Relaxed surfaces of P3Ti2 (R-3m)

Miller indices refer to the conventional cell with roughly a = 3.6 Å, c = 23.0 Å. A slab's termination, or an adsorbate's site, needn't be the most stable one. Unless it was free, the lattice is the bulk crystal's, which may come from another functional.

A (0001) slab (6 P and 4 Ti atoms), relaxed in RPBE:
10
Lattice="3.5552 0 0 -1.7776 3.0789 0 0 0 28.2987" pbc="T T F"
P 0 0 7.354
Ti 0 2.053 8.674
P 1.778 1.026 10.196
Ti 0 0 11.613
P 0 2.053 13.078
P 0 2.053 15.221
Ti 1.778 1.026 16.686
P 0 0 18.103
Ti 0 2.053 19.625
P 1.778 1.026 20.945

A (0001) slab with CO added as an adsorbate (1 C, 1 O, 18 P and 12 Ti atoms), relaxed in RPBE with the first 15 atoms held:
32
Lattice="0 6.1577 0 -5.3328 3.0789 0 0 0 28.2987" pbc="T T F"
P 0 0 6.104
P -1.778 3.079 6.104
P -3.555 6.158 6.104
Ti -3.555 2.053 7.424
Ti 0 2.053 7.424
Ti -1.778 5.131 7.424
P -1.778 1.026 8.946
P -3.555 4.105 8.946
P 0 4.105 8.946
Ti 0 0 10.363
Ti -1.778 3.079 10.363
Ti -3.555 6.158 10.363
P -3.555 2.053 11.828
P 0 2.053 11.828
P -1.778 5.131 11.828
P -0.014 2.059 13.974
P -1.763 5.138 13.974
P -3.555 8.192 13.974
Ti -3.555 4.103 15.449
Ti -5.332 7.182 15.422
Ti -1.777 7.182 15.422
P -5.296 3.098 16.856
P -1.813 3.098 16.856
P -3.554 6.114 16.856
Ti -0.117 2.118 18.301
Ti -1.658 5.197 18.302
Ti -3.554 8.072 18.302
P -3.554 4.104 19.682
P -5.331 7.181 19.728
P -1.776 7.182 19.728
C -3.549 4.088 21.368
O -3.545 4.076 22.53

A (0001) slab with CO added as an adsorbate (1 C, 1 O, 18 P and 12 Ti atoms), relaxed in RPBE with the first 15 atoms held:
32
Lattice="0 6.1577 0 -5.3328 3.0789 0 0 0 28.2987" pbc="T T F"
P 0 0 6.104
P -1.778 3.079 6.104
P -3.555 6.158 6.104
Ti -3.555 2.053 7.424
Ti 0 2.053 7.424
Ti -1.778 5.131 7.424
P -1.778 1.026 8.946
P -3.555 4.105 8.946
P 0 4.105 8.946
Ti 0 0 10.363
Ti -1.778 3.079 10.363
Ti -3.555 6.158 10.363
P -3.555 2.053 11.828
P 0 2.053 11.828
P -1.778 5.131 11.828
P -3.549 2.049 13.969
P -0.009 2.062 13.978
P -1.79 5.135 13.978
Ti -1.782 1.029 15.412
Ti -3.565 4.097 15.434
Ti -5.331 7.197 15.434
P -0.014 0.008 16.858
P -1.751 3.114 16.853
P -3.572 6.117 16.853
Ti -3.466 2.001 18.161
Ti -0.038 2.03 18.35
Ti -1.777 5.176 18.35
P -1.76 1.016 19.713
P -3.74 3.915 19.784
P -5.261 7.44 19.784
C -4.482 2.588 21.023
O -4.313 2.491 22.196
